Relaxed structures from a DFT study of these cases:
- HfCl4 adsorbed on a full inhibitor layer of butanethiol (bound by BuSH → C4H9S* + ½ H2; 5.9 per nm²) on bare Mo(110)
- the reaction [C4H9S]* + HfCl4 → Cl* + [C4H9S]HfCl3 at a full inhibitor layer of butanethiol (bound by BuSH → C4H9S* + ½ H2; 5.9 per nm²) on bare Mo(110)
- the reaction HfCl4 → HfCl3* + Cl* at a full inhibitor layer of butanethiol (bound by BuSH → C4H9S* + ½ H2; 5.9 per nm²) on bare Mo(110)
- HfCl4 adsorbed on a full inhibitor layer of butanethiol (bound by BuSH → C4H9S* + ½ H2; 5.9 per nm²), less one molecule per cell, on bare Mo(110)
- the reaction [C4H9S]* + HfCl4 → Cl* + [C4H9S]HfCl3* at a full inhibitor layer of butanethiol (bound by BuSH → C4H9S* + ½ H2; 5.9 per nm²), less one molecule per cell, on bare Mo(110)

They can include metastable forms and reference structures, such as a clean host or a free molecule. Learned potentials proposed many of the starting structures, and made any amorphous part.

A slab (C32Cl4H72HfMo88S8), relaxed in r2SCAN+rVV10 with the first 44 atoms held:
205
Lattice="12.9631 0 0 -6.1003 11.8623 0 0 0 32.5" pbc="T T F"
Mo 6.482 0 6
Mo 9.15 0.539 6
Mo 11.819 1.078 6
Mo 1.525 1.618 6
Mo 4.194 2.157 6
Mo 6.863 2.696 6
Mo 9.532 3.235 6
Mo -0.762 3.774 6
Mo 1.906 4.314 6
Mo 4.575 4.853 6
Mo 7.244 5.392 6
Mo -3.05 5.931 6
Mo -0.381 6.47 6
Mo 2.288 7.01 6
Mo 4.957 7.549 6
Mo 7.625 8.088 6
Mo -2.669 8.627 6
Mo 0 9.166 6
Mo 2.669 9.706 6
Mo 5.338 10.245 6
Mo -4.957 10.784 6
Mo -2.288 11.323 6
Mo 0 0 8.223
Mo 2.669 0.539 8.223
Mo 5.338 1.078 8.223
Mo 8.007 1.618 8.223
Mo 10.676 2.157 8.223
Mo 0.381 2.696 8.223
Mo 3.05 3.235 8.223
Mo 5.719 3.774 8.223
Mo 8.388 4.314 8.223
Mo -1.906 4.853 8.223
Mo 0.763 5.392 8.223
Mo 3.431 5.931 8.223
Mo 6.1 6.47 8.223
Mo 8.769 7.01 8.223
Mo -1.525 7.549 8.223
Mo 1.144 8.088 8.223
Mo 3.813 8.627 8.223
Mo 6.482 9.166 8.223
Mo -3.813 9.706 8.223
Mo -1.144 10.245 8.223
Mo 1.525 10.784 8.223
Mo 4.194 11.323 8.223
Mo 9.128 0.537 10.425
Mo 11.802 1.09 10.433
Mo 1.524 1.585 10.446
Mo 4.219 2.176 10.447
Mo -0.761 3.786 10.422
Mo 1.896 4.352 10.433
Mo 9.896 5.949 10.408
Mo 2.27 6.995 10.442
Mo 4.962 7.521 10.434
Mo 7.595 8.121 10.395
Mo -2.653 8.619 10.448
Mo -2.301 11.337 10.441
Mo 0.402 11.836 10.423
Mo 6.883 2.699 10.492
Mo 9.537 3.24 10.469
Mo 4.586 4.85 10.472
Mo 7.232 5.349 10.508
Mo -0.371 6.488 10.526
Mo -0.004 9.171 10.498
Mo 2.658 9.702 10.45
Mo 5.355 10.26 10.459
Mo -4.952 10.783 10.484
Mo 5.34 1.013 12.537
Mo 3.026 3.221 12.507
Mo 8.741 7.043 12.542
Mo 3.831 8.619 12.54
Mo 4.13 11.343 12.538
Mo 7.969 1.621 12.594
Mo 10.708 2.12 12.557
Mo 0.396 2.656 12.559
Mo -1.872 4.804 12.613
Mo 6.169 6.549 12.57
Mo -3.84 9.697 12.565
Mo -1.117 10.241 12.582
Mo 8.472 4.363 12.708
Mo 0.768 5.332 12.664
Mo 3.473 5.925 12.718
Mo -1.623 7.52 12.731
Mo 6.416 9.133 12.73
Mo 0.015 0.031 12.781
Mo 2.736 0.592 12.755
Mo 1.234 8.11 12.796
Mo 1.572 10.806 12.769
Mo 5.636 3.721 13.07
S 4.111 2.082 14.319
S -0.443 3.964 14.376
S -0.478 8.85 14.422
S -4.457 11.11 14.444
S 7.504 3.054 14.512
S 5.109 5.603 14.51
S -3.134 6.17 14.462
S 11.246 0.19 14.636
Cl 1.808 6.375 14.62
Hf 3.973 9.86 15.016
Cl 6.267 8.893 15.269
Cl 1.849 11.188 15.296
H 10.931 2.413 15.588
H 9.576 1.304 15.914
C 10.663 1.411 15.924
H 8.175 6.927 16.039
H -3.388 7.996 15.964
C 3.988 1.983 16.147
H 7.788 4.757 16.117
C 9.267 6.955 16.074
H 9.086 3.561 16.213
C 8.003 3.691 16.175
C -0.275 4.429 16.165
H -0.172 5.514 16.184
C 4.505 5.85 16.249
H 3.787 6.667 16.181
C -0.699 8.528 16.248
C -4.855 11.437 16.221
H 7.022 11.372 16.227
H 1.822 4.037 16.316
H -1.121 7.526 16.267
H -1.75 11.738 16.254
H 1.528 0.615 16.389
H 5.788 0.853 16.403
H 2.924 1.953 16.38
H 1.401 8.263 16.372
H 4.388 2.928 16.519
H 3.949 4.936 16.475
H 0.801 2.651 16.648
H -1.223 4.154 16.634
H -1.462 9.238 16.575
C 4.737 0.798 16.703
C 0.897 3.73 16.816
C 0.598 8.593 17.031
H -4.55 9.484 17.05
H 6.226 3.141 17.239
H 6.388 5.502 17.25
H 5.897 7.187 17.158
C 11.261 1.048 17.27
H -0.629 1.255 17.27
H -2.053 6.205 17.257
C 5.531 6.171 17.313
C -3.138 6.312 17.326
H 0.846 9.62 17.292
C -4.297 10.519 17.287
H -3.206 10.59 17.348
H 7.518 1.958 17.351
C 7.309 3.034 17.352
H 9.433 5.301 17.439
Cl 3.783 9.233 17.402
H 5.046 11.831 17.433
H 0.085 6.773 18.058
C 4.616 0.765 18.222
H 10.701 2.865 18.278
C 0.975 4.021 18.314
C 0.622 7.701 18.277
H 9.542 1.552 18.443
C 10.612 1.782 18.432
H 3.566 0.632 18.5
H 1.173 5.084 18.462
H 1.665 7.42 18.456
H -3.002 8.116 18.469
H -0.944 10.558 18.475
H 4.908 1.74 18.625
H 3.033 3.402 18.589
C -3.471 7.131 18.565
H 8.412 7.314 18.597
H 6.961 10.695 18.582
C -4.93 10.918 18.626
H 0.416 11.662 18.602
H 1.242 0.144 18.732
C 7.734 3.646 18.688
H 7.49 4.711 18.693
C 4.887 6.071 18.698
H 3.891 6.523 18.652
H 8.819 3.591 18.779
H -0.002 3.822 18.772
C -0.642 11.536 18.85
H 1.857 2.138 18.934
C 2.049 3.21 19.022
H 4.739 5.015 18.957
H 5.81 7.831 19.536
H -0.985 8.59 19.46
C 0.068 8.314 19.555
C 11.23 1.402 19.771
H -0.667 1.642 19.795
H -1.949 6.219 19.807
C 5.694 6.773 19.782
H 0.628 9.212 19.823
H 11.128 0.329 19.95
H 7.306 1.904 19.913
C 7.097 2.976 19.897
H 6.012 3.103 19.899
H 6.692 6.34 19.89
C -3.014 6.461 19.853
H -4.522 9.191 19.881
C -4.315 10.261 19.854
H -3.23 10.394 19.873
H -0.736 11.519 19.938
H 9.405 5.531 20.028
H 2.1 3.454 20.085
H 0.146 7.61 20.387
H 10.748 1.929 20.597
H -3.17 7.108 20.718
H 7.477 3.406 20.827
H 5.199 6.705 20.753
H -4.721 10.698 20.768

A slab (C28ClH63Mo88S7), relaxed in r2SCAN+rVV10 with the first 44 atoms held:
187
Lattice="12.9631 0 0 -6.1003 11.8623 0 0 0 32.5" pbc="T T F"
Mo 6.482 0 6
Mo 9.15 0.539 6
Mo 11.819 1.078 6
Mo 1.525 1.618 6
Mo 4.194 2.157 6
Mo 6.863 2.696 6
Mo 9.532 3.235 6
Mo -0.762 3.774 6
Mo 1.906 4.314 6
Mo 4.575 4.853 6
Mo 7.244 5.392 6
Mo -3.05 5.931 6
Mo -0.381 6.47 6
Mo 2.288 7.01 6
Mo 4.957 7.549 6
Mo 7.625 8.088 6
Mo -2.669 8.627 6
Mo 0 9.166 6
Mo 2.669 9.706 6
Mo 5.338 10.245 6
Mo -4.957 10.784 6
Mo -2.288 11.323 6
Mo 0 0 8.223
Mo 2.669 0.539 8.223
Mo 5.338 1.078 8.223
Mo 8.007 1.618 8.223
Mo 10.676 2.157 8.223
Mo 0.381 2.696 8.223
Mo 3.05 3.235 8.223
Mo 5.719 3.774 8.223
Mo 8.388 4.314 8.223
Mo -1.906 4.853 8.223
Mo 0.763 5.392 8.223
Mo 3.431 5.931 8.223
Mo 6.1 6.47 8.223
Mo 8.769 7.01 8.223
Mo -1.525 7.549 8.223
Mo 1.144 8.088 8.223
Mo 3.813 8.627 8.223
Mo 6.482 9.166 8.223
Mo -3.813 9.706 8.223
Mo -1.144 10.245 8.223
Mo 1.525 10.784 8.223
Mo 4.194 11.323 8.223
Mo 9.151 0.528 10.43
Mo 11.799 1.103 10.412
Mo 1.546 1.599 10.438
Mo -0.77 3.769 10.443
Mo 1.896 4.334 10.423
Mo -3.051 5.952 10.431
Mo 2.278 6.999 10.434
Mo 7.612 8.109 10.429
Mo -2.654 8.621 10.43
Mo 5.341 10.249 10.445
Mo 0.4 11.843 10.428
Mo 4.204 2.163 10.467
Mo 6.863 2.68 10.466
Mo 9.533 3.262 10.486
Mo 4.578 4.849 10.495
Mo 7.215 5.371 10.494
Mo -0.381 6.464 10.482
Mo 4.956 7.548 10.487
Mo 0.004 9.175 10.454
Mo 2.667 9.679 10.476
Mo -4.948 10.791 10.454
Mo -2.3 11.323 10.45
Mo 12.932 0.017 12.535
Mo 5.313 1.022 12.536
Mo 10.613 2.074 12.591
Mo 0.365 2.714 12.608
Mo 2.952 3.186 12.553
Mo 8.393 4.327 12.563
Mo 0.767 5.365 12.556
Mo 6.215 6.604 12.632
Mo 8.77 6.985 12.632
Mo -1.5 7.567 12.586
Mo 3.893 8.69 12.571
Mo -3.755 9.697 12.559
Mo -1.131 10.206 12.633
Mo 1.573 10.821 12.61
Mo 4.193 11.312 12.598
Mo 7.968 1.584 12.654
Mo 3.436 5.922 12.697
Mo 1.176 8.069 12.736
Mo 6.499 9.202 12.704
Mo 2.651 0.519 12.792
Mo -1.894 4.854 12.804
Mo 5.629 3.697 13.013
S -4.95 10.879 14.346
S 4.049 2.014 14.351
S -1.166 3.162 14.393
S 5.081 5.573 14.424
S 7.495 3.111 14.521
S -2.687 6.573 14.459
S 0.467 9.671 14.462
Cl 1.701 6.326 14.637
H 3.212 9.682 15.324
H 9.289 4.243 15.634
H 7.773 5.132 15.757
C 8.23 4.146 15.876
H -2.549 8.453 15.885
H 1.316 11.296 15.996
H -0.337 7.308 16.132
C -2.473 7.386 16.111
C 1.272 10.208 16.063
H 4.465 11.658 16.123
H 0.812 0.463 16.203
C 4.007 1.98 16.206
C -1.085 3.04 16.235
C 4.975 5.779 16.25
H 5.272 7.907 16.232
C -5.237 11.233 16.154
H 1.041 2.798 16.288
C 2.636 9.583 16.258
H 6.074 1.441 16.353
H 0.518 4.458 16.394
H 6.742 6.982 16.421
H 2.525 8.509 16.438
H 6.733 10.831 16.371
H 4.973 0.087 16.496
H 3.016 1.604 16.477
H 11.637 2.001 16.472
H 4.077 3.026 16.516
H 3.908 5.794 16.491
H -1.875 3.684 16.63
C 0.283 3.447 16.742
H 5.421 4.876 16.677
C 5.69 7.024 16.731
H -3.341 7.083 16.706
H -3.181 10.911 16.686
C 5.118 1.134 16.791
C -1.169 7.051 16.796
H 9.134 0.466 16.882
H 0.579 9.925 16.859
H -1.103 5.972 16.975
C 3.879 11.655 17.048
H -4.247 9.572 17.072
C -4.178 10.665 17.072
H 8.514 2.595 17.331
C 8.019 3.57 17.259
H 6.953 3.389 17.435
C 3.423 10.242 17.391
H 4.303 9.626 17.601
H 10.592 0.218 17.848
H -1.143 8.877 17.923
C -1.026 7.804 18.116
H 1.141 7.812 18.138
H 9.623 4.695 18.158
C 5.593 7.167 18.248
C 5.174 1.261 18.311
C 0.369 3.389 18.264
C 8.559 4.5 18.342
H 8.056 5.471 18.264
H 6.357 9.194 18.297
H 2.827 10.246 18.313
H 2.507 3.065 18.433
H 2.04 4.763 18.412
H 1.951 0.416 18.493
H 7.252 0.673 18.516
H 4.56 7.402 18.527
C -4.328 11.196 18.496
H 5.324 2.315 18.576
H 0.11 2.381 18.608
H 7.579 7.96 18.58
H 4.205 0.982 18.739
H -0.387 4.059 18.691
H 5.822 6.204 18.721
H 0.01 11.214 18.745
C 1.751 3.774 18.779
H -1.848 7.529 18.788
C 0.311 7.541 18.796
C 6.539 8.232 18.782
H -5.363 11.063 18.827
C 6.276 0.415 18.936
H 0.421 6.483 19.044
H -2.345 10.621 19.167
H -3.598 9.442 19.536
C -3.386 10.512 19.478
C 8.372 3.928 19.741
H 0.413 8.113 19.72
H 8.893 2.973 19.842
H 1.785 3.796 19.87
H 6.432 8.374 19.86
H 6.326 0.556 20.017
H 7.315 3.748 19.95
H 8.755 4.604 20.507
H -3.48 10.926 20.484
